Relaxed crystal structures

CsCa3O (P4/nmm), relaxed in r2SCAN:
{"group": "P4/nmm", "origin": 1, "cell": {"a": 5.098, "c": 17.135}, "sites": [["O", "2a", 0, 0, 0], ["Ca", "2c", 0, 0.5, 0.0004], ["Ca", "4f", 0, 0, 0.1403], ["Cs", "2c", 0, 0.5, 0.3692]]}

Ca3O (P-3m1), no spin, relaxed in r2SCAN:
{"group": "P-3m1", "cell": {"a": 3.609, "c": 18.457}, "sites": [["Ca", "1a", 0, 0, 0], ["O", "2d", "1/3", "2/3", 0.0725], ["Ca", "2d", "2/3", "1/3", 0.1457], ["Ca", "2d", "1/3", "2/3", 0.3232], ["Ca", "1b", 0, 0, 0.5]]}

CsCa3Pt (P21/c), relaxed in r2SCAN:
{"group": "P2_1/c", "cell": {"a": 19.202, "b": 6.876, "c": 7.369, "beta": 90.67}, "sites": [["Ca", "4e", 0.0264, 0.338, 0.8228], ["Ca", "4e", 0.1435, 0.8211, 0.9591], ["Ca", "4e", 0.2046, 0.3123, 0.853], ["Pt", "4e", 0.1125, 0.4546, 0.1357], ["Cs", "4e", 0.3803, 0.5532, 0.2467]]}

CsCa3Ir (P21/c), relaxed in r2SCAN:
{"group": "P2_1/c", "cell": {"a": 18.892, "b": 6.724, "c": 7.385, "beta": 91.79}, "sites": [["Ca", "4e", 0.0266, 0.3317, 0.8324], ["Ca", "4e", 0.1412, 0.8225, 0.963], ["Ca", "4e", 0.2032, 0.3115, 0.8612], ["Ir", "4e", 0.1147, 0.4549, 0.1401], ["Cs", "4e", 0.3799, 0.5599, 0.2417]]}

CsCa3O (Amm2), relaxed in r2SCAN:
{"group": "Amm2", "cell": {"a": 4.713, "b": 4.713, "c": 161.628}, "sites": [["Ca", "2a", 0, 0, -0.0001], ["Ca", "2b", 0.5, 0, 0.5], ["O", "2b", 0.5, 0, 0.0006], ["O", "2a", 0, 0, 0.5008], ["O", "2a", 0, 0, 0.0154], ["O", "2b", 0.5, 0, 0.5151], ["Ca", "2b", 0.5, 0, 0.0149], ["Ca", "2a", 0, 0, 0.515], ["Ca", "2a", 0, 0, 0.0298], ["Ca", "2b", 0.5, 0, 0.53], ["O", "2b", 0.5, 0, 0.0304], ["O", "2a", 0, 0, 0.5305], ["O", "2a", 0, 0, 0.0474], ["O", "2b", 0.5, 0, 0.5441], ["Ca", "2b", 0.5, 0, 0.0452], ["Ca", "2a", 0, 0, 0.5452], ["Ca", "2a", 0, 0, 0.0615], ["Ca", "2b", 0.5, 0, 0.5736], ["Ca", "2a", 0, 0, 0.0862], ["Ca", "2b", 0.5, 0, 0.5988], ["Ca", "2a", 0, 0, 0.1113], ["Ca", "2b", 0.5, 0, 0.6238], ["Ca", "2a", 0, 0, 0.1364], ["Ca", "2b", 0.5, 0, 0.6489], ["Ca", "2a", 0, 0, 0.1615], ["Ca", "2b", 0.5, 0, 0.674], ["Ca", "2a", 0, 0, 0.1866], ["Ca", "2b", 0.5, 0, 0.6992], ["Ca", "2a", 0, 0, 0.2117], ["Ca", "2b", 0.5, 0, 0.7244], ["Ca", "2a", 0, 0, 0.2368], ["Ca", "2b", 0.5, 0, 0.7491], ["Cs", "2a", 0, 0, 0.2698], ["Cs", "2b", 0.5, 0, 0.7988], ["Cs", "2a", 0, 0, 0.3276], ["Cs", "2b", 0.5, 0, 0.8564], ["Cs", "2a", 0, 0, 0.3852], ["Cs", "2b", 0.5, 0, 0.914], ["Cs", "2a", 0, 0, 0.4427], ["Cs", "2b", 0.5, 0, 0.9713]]}

Ca3AsTe (I4/mmm), relaxed in r2SCAN:
{"group": "I4/mmm", "cell": {"a": 4.525, "c": 28.686}, "sites": [["Ca", "4c", 0, 0.5, 0], ["Ca", "4e", 0, 0, 0.0951], ["As", "4e", 0, 0, 0.4243], ["Te", "4e", 0, 0, 0.2], ["Ca", "4e", 0, 0, 0.313]]}

Ca2As (I4/mmm), no spin, relaxed in r2SCAN:
{"group": "I4/mmm", "cell": {"a": 4.557, "c": 15.777}, "sites": [["Ca", "4c", 0, 0.5, 0], ["Ca", "4e", 0, 0, 0.1789], ["As", "4e", 0, 0, 0.3657]]}

CsCa3O (P4mm), relaxed in r2SCAN:
{"group": "P4mm", "cell": {"a": 4.761, "c": 79.214}, "sites": [["Ca", "2c", 0.5, 0, 0], ["O", "1a", 0, 0, 0.002], ["O", "1b", 0.5, 0.5, 0.0017], ["Ca", "1a", 0, 0, 0.0306], ["Ca", "1b", 0.5, 0.5, 0.0306], ["O", "2c", 0.5, 0, 0.0315], ["Ca", "2c", 0.5, 0, 0.061], ["O", "1a", 0, 0, 0.0622], ["O", "1b", 0.5, 0.5, 0.0621], ["Ca", "1a", 0, 0, 0.0915], ["Ca", "1b", 0.5, 0.5, 0.0914], ["O", "2c", 0.5, 0, 0.0933], ["Ca", "2c", 0.5, 0, 0.1239], ["Ca", "1a", 0, 0, 0.1615], ["Ca", "1b", 0.5, 0.5, 0.1846], ["Ca", "1a", 0, 0, 0.2105], ["Ca", "1b", 0.5, 0.5, 0.236], ["Ca", "1a", 0, 0, 0.2615], ["Ca", "1b", 0.5, 0.5, 0.287], ["Ca", "1a", 0, 0, 0.3124], ["Ca", "1b", 0.5, 0.5, 0.338], ["Ca", "1a", 0, 0, 0.3635], ["Ca", "1b", 0.5, 0.5, 0.389], ["Ca", "1a", 0, 0, 0.4145], ["Ca", "1b", 0.5, 0.5, 0.4401], ["Ca", "1a", 0, 0, 0.4654], ["Ca", "1b", 0.5, 0.5, 0.4901], ["Cs", "1a", 0, 0, 0.5319], ["Cs", "1b", 0.5, 0.5, 0.5907], ["Cs", "1a", 0, 0, 0.6491], ["Cs", "1b", 0.5, 0.5, 0.7076], ["Cs", "1a", 0, 0, 0.766], ["Cs", "1b", 0.5, 0.5, 0.8244], ["Cs", "1a", 0, 0, 0.8827], ["Cs", "1b", 0.5, 0.5, 0.941]]}

CsCa3O (P4mm), relaxed in PBEsol:
{"group": "P4mm", "cell": {"a": 4.714, "c": 75.84}, "sites": [["Ca", "2c", 0.5, 0, 0], ["O", "1a", 0, 0, 0.0022], ["O", "1b", 0.5, 0.5, 0.0019], ["Ca", "1a", 0, 0, 0.0319], ["Ca", "1b", 0.5, 0.5, 0.0318], ["O", "2c", 0.5, 0, 0.033], ["Ca", "2c", 0.5, 0, 0.0636], ["O", "1a", 0, 0, 0.0649], ["O", "1b", 0.5, 0.5, 0.0648], ["Ca", "1a", 0, 0, 0.0954], ["Ca", "1b", 0.5, 0.5, 0.0952], ["O", "2c", 0.5, 0, 0.0973], ["Ca", "2c", 0.5, 0, 0.129], ["Ca", "1a", 0, 0, 0.1672], ["Ca", "1b", 0.5, 0.5, 0.1903], ["Ca", "1a", 0, 0, 0.2169], ["Ca", "1b", 0.5, 0.5, 0.2427], ["Ca", "1a", 0, 0, 0.2686], ["Ca", "1b", 0.5, 0.5, 0.2945], ["Ca", "1a", 0, 0, 0.3203], ["Ca", "1b", 0.5, 0.5, 0.3462], ["Ca", "1a", 0, 0, 0.3721], ["Ca", "1b", 0.5, 0.5, 0.3979], ["Ca", "1a", 0, 0, 0.4237], ["Ca", "1b", 0.5, 0.5, 0.4498], ["Ca", "1a", 0, 0, 0.4754], ["Ca", "1b", 0.5, 0.5, 0.5004], ["Cs", "1a", 0, 0, 0.5414], ["Cs", "1b", 0.5, 0.5, 0.5979], ["Cs", "1a", 0, 0, 0.6551], ["Cs", "1b", 0.5, 0.5, 0.7127], ["Cs", "1a", 0, 0, 0.7699], ["Cs", "1b", 0.5, 0.5, 0.8274], ["Cs", "1a", 0, 0, 0.8846], ["Cs", "1b", 0.5, 0.5, 0.9418]]}

CsCa3O (P4mm), relaxed in r2SCAN:
{"group": "P4mm", "cell": {"a": 4.734, "c": 139.7}, "sites": [["Ca", "2c", 0.5, 0, 0], ["O", "1a", 0, 0, 0.0007], ["O", "1b", 0.5, 0.5, 0.0004], ["Ca", "1a", 0, 0, 0.0172], ["Ca", "1b", 0.5, 0.5, 0.0172], ["O", "2c", 0.5, 0, 0.0174], ["Ca", "2c", 0.5, 0, 0.0345], ["O", "1a", 0, 0, 0.0348], ["O", "1b", 0.5, 0.5, 0.0347], ["Ca", "1a", 0, 0, 0.0518], ["Ca", "1b", 0.5, 0.5, 0.0518], ["O", "2c", 0.5, 0, 0.052], ["Ca", "2c", 0.5, 0, 0.0691], ["O", "1a", 0, 0, 0.0695], ["O", "1b", 0.5, 0.5, 0.0691], ["Ca", "1a", 0, 0, 0.0863], ["Ca", "1b", 0.5, 0.5, 0.0864], ["O", "2c", 0.5, 0, 0.0867], ["Ca", "2c", 0.5, 0, 0.1039], ["O", "1a", 0, 0, 0.106], ["O", "1b", 0.5, 0.5, 0.1026], ["Ca", "1a", 0, 0, 0.1226], ["Ca", "1b", 0.5, 0.5, 0.1363], ["Ca", "1a", 0, 0, 0.1509], ["Ca", "1b", 0.5, 0.5, 0.1654], ["Ca", "1a", 0, 0, 0.1798], ["Ca", "1b", 0.5, 0.5, 0.1943], ["Ca", "1a", 0, 0, 0.2088], ["Ca", "1b", 0.5, 0.5, 0.2232], ["Ca", "1a", 0, 0, 0.2376], ["Ca", "1b", 0.5, 0.5, 0.2521], ["Ca", "1a", 0, 0, 0.2666], ["Ca", "1b", 0.5, 0.5, 0.281], ["Ca", "1a", 0, 0, 0.2955], ["Ca", "1b", 0.5, 0.5, 0.3099], ["Ca", "1a", 0, 0, 0.3244], ["Ca", "1b", 0.5, 0.5, 0.3388], ["Ca", "1a", 0, 0, 0.3533], ["Ca", "1b", 0.5, 0.5, 0.3678], ["Ca", "1a", 0, 0, 0.3822], ["Ca", "1b", 0.5, 0.5, 0.3967], ["Ca", "1a", 0, 0, 0.4111], ["Ca", "1b", 0.5, 0.5, 0.4256], ["Ca", "1a", 0, 0, 0.4402], ["Ca", "1b", 0.5, 0.5, 0.4547], ["Ca", "1a", 0, 0, 0.4691], ["Ca", "1b", 0.5, 0.5, 0.4837], ["Ca", "1a", 0, 0, 0.4981], ["Ca", "1b", 0.5, 0.5, 0.5122], ["Cs", "1a", 0, 0, 0.5361], ["Cs", "1b", 0.5, 0.5, 0.5695], ["Cs", "1a", 0, 0, 0.6028], ["Cs", "1b", 0.5, 0.5, 0.636], ["Cs", "1a", 0, 0, 0.6693], ["Cs", "1b", 0.5, 0.5, 0.7026], ["Cs", "1a", 0, 0, 0.7359], ["Cs", "1b", 0.5, 0.5, 0.7692], ["Cs", "1a", 0, 0, 0.8024], ["Cs", "1b", 0.5, 0.5, 0.8357], ["Cs", "1a", 0, 0, 0.869], ["Cs", "1b", 0.5, 0.5, 0.9023], ["Cs", "1a", 0, 0, 0.9355], ["Cs", "1b", 0.5, 0.5, 0.9685]]}

CsCa3O (P4mm), relaxed in r2SCAN:
{"group": "P4mm", "cell": {"a": 4.705, "c": 80.499}, "sites": [["Ca", "2c", 0.5, 0, 0], ["O", "1a", 0, 0, 0.0005], ["O", "1b", 0.5, 0.5, -0.001], ["Ca", "1a", 0, 0, 0.0298], ["Ca", "1b", 0.5, 0.5, 0.0297], ["O", "2c", 0.5, 0, 0.0292], ["Ca", "2c", 0.5, 0, 0.0599], ["O", "1a", 0, 0, 0.0598], ["O", "1b", 0.5, 0.5, 0.0595], ["Ca", "1a", 0, 0, 0.0896], ["Ca", "1b", 0.5, 0.5, 0.09], ["O", "2c", 0.5, 0, 0.0889], ["Cs", "1a", 0, 0, 0.149], ["Cs", "1b", 0.5, 0.5, 0.2056], ["Cs", "1a", 0, 0, 0.2626], ["Cs", "1b", 0.5, 0.5, 0.3202], ["Ca", "1a", 0, 0, 0.3618], ["Ca", "1b", 0.5, 0.5, 0.3867], ["Ca", "1a", 0, 0, 0.4117], ["Ca", "1b", 0.5, 0.5, 0.4372], ["Ca", "1a", 0, 0, 0.4625], ["Ca", "1b", 0.5, 0.5, 0.4879], ["Ca", "1a", 0, 0, 0.5132], ["Ca", "1b", 0.5, 0.5, 0.5385], ["Ca", "1a", 0, 0, 0.5637], ["Ca", "1b", 0.5, 0.5, 0.589], ["Ca", "1a", 0, 0, 0.6144], ["Ca", "1b", 0.5, 0.5, 0.6397], ["Ca", "1a", 0, 0, 0.665], ["Ca", "1b", 0.5, 0.5, 0.6905], ["Ca", "1a", 0, 0, 0.7155], ["Ca", "1b", 0.5, 0.5, 0.7404], ["Cs", "1a", 0, 0, 0.7823], ["Cs", "1b", 0.5, 0.5, 0.8408], ["Cs", "1a", 0, 0, 0.8981], ["Cs", "1b", 0.5, 0.5, 0.9552]]}

CsCa3O (Cmcm), relaxed in r2SCAN:
{"group": "Cmcm", "cell": {"a": 4.71, "b": 160.864, "c": 4.71}, "sites": [["Ca", "4c", 0, 0.0075, 0.25], ["Ca", "4c", 0, 0.4925, 0.25], ["O", "4c", 0, 0.9926, 0.25], ["O", "4c", 0, 0.5078, 0.25], ["Ca", "4c", 0, 0.9772, 0.25], ["Ca", "4c", 0, 0.5228, 0.25], ["O", "4c", 0, 0.0244, 0.25], ["O", "4c", 0, 0.4786, 0.25], ["Ca", "4c", 0, 0.0391, 0.25], ["Ca", "4c", 0, 0.449, 0.25], ["Ca", "4c", 0, 0.0639, 0.25], ["Ca", "4c", 0, 0.4234, 0.25], ["Ca", "4c", 0, 0.0894, 0.25], ["Ca", "4c", 0, 0.3978, 0.25], ["Ca", "4c", 0, 0.1148, 0.25], ["Ca", "4c", 0, 0.3727, 0.25], ["Cs", "4c", 0, 0.1482, 0.25], ["Cs", "4c", 0, 0.3222, 0.25], ["Cs", "4c", 0, 0.2067, 0.25], ["Cs", "4c", 0, 0.2644, 0.25]]}
